Relaxed structures from a DFT study of the aqueous oxidation of the Ge-H bond of GeH(GeH3)2-H (a cluster model of germanium) by peracetic acid; 3 further explicit waters, one-step oxidation

They can include metastable forms and fragments. Learned potentials proposed many of the starting structures.

The reactants' complex (2 C, 3 Ge, 18 H and 6 O atoms, singlet), relaxed in B3LYP-D4 in a continuum of water:
29
pbc="F F F"
Ge 1.914 0.594 -2.997
Ge 0.277 -0.842 -1.902
Ge 1.312 -2.187 -0.157
H -0.35 -1.781 -2.959
O -1.95 1.768 1.523
O -2.592 0.699 0.824
C -2.155 -0.523 1.199
C -2.909 -1.599 0.481
O -1.278 -0.703 2.02
O 1.975 1.728 0.763
O 0.778 0.867 3.065
O -0.312 2.707 -0.285
H 1.227 1.721 -3.798
H 2.775 -0.233 -3.977
H 2.862 1.245 -1.971
H -0.866 0.014 -1.325
H 1.914 -1.293 0.944
H 0.303 -3.154 0.495
H 2.456 -3.029 -0.764
H 0.565 2.354 0.027
H -3.555 -1.195 -0.307
H -3.521 -2.139 1.221
H -2.181 -2.304 0.056
H 1.607 1.376 1.613
H 2.233 0.942 0.256
H 1.288 0.202 3.552
H -0.004 0.382 2.72
H -0.483 2.245 -1.121
H -1.329 2.137 0.805

The products' complex (2 C, 3 Ge, 18 H and 6 O atoms, singlet), relaxed in B3LYP-D4 in a continuum of water:
29
pbc="F F F"
Ge -3.105 1.712 -1.355
Ge -1.252 0.179 -1.763
Ge -1.69 -2.197 -1.413
H 1.275 -0.354 -0.483
O 0.044 0.626 -0.507
O 2.071 -0.99 -0.552
C 2.142 -1.845 0.45
C 3.25 -2.848 0.308
O 1.366 -1.828 1.406
O -0.561 0.085 2.054
O 0.447 2.583 2.73
O 0.405 3.28 0.048
H -4.183 1.562 -2.446
H -3.734 1.407 0.018
H -2.587 3.165 -1.353
H -0.512 0.468 -3.086
H -2.737 -2.71 -2.42
H -0.389 -3.007 -1.582
H -2.226 -2.407 0.016
H -0.302 0.466 0.414
H 3.027 -3.502 -0.551
H 4.198 -2.333 0.091
H 3.343 -3.453 1.217
H 0.156 -0.579 1.967
H -0.141 0.9 2.416
H 1.366 2.63 3.033
H 0.467 2.915 1.799
H -0.423 3.725 -0.194
H 0.284 2.348 -0.262
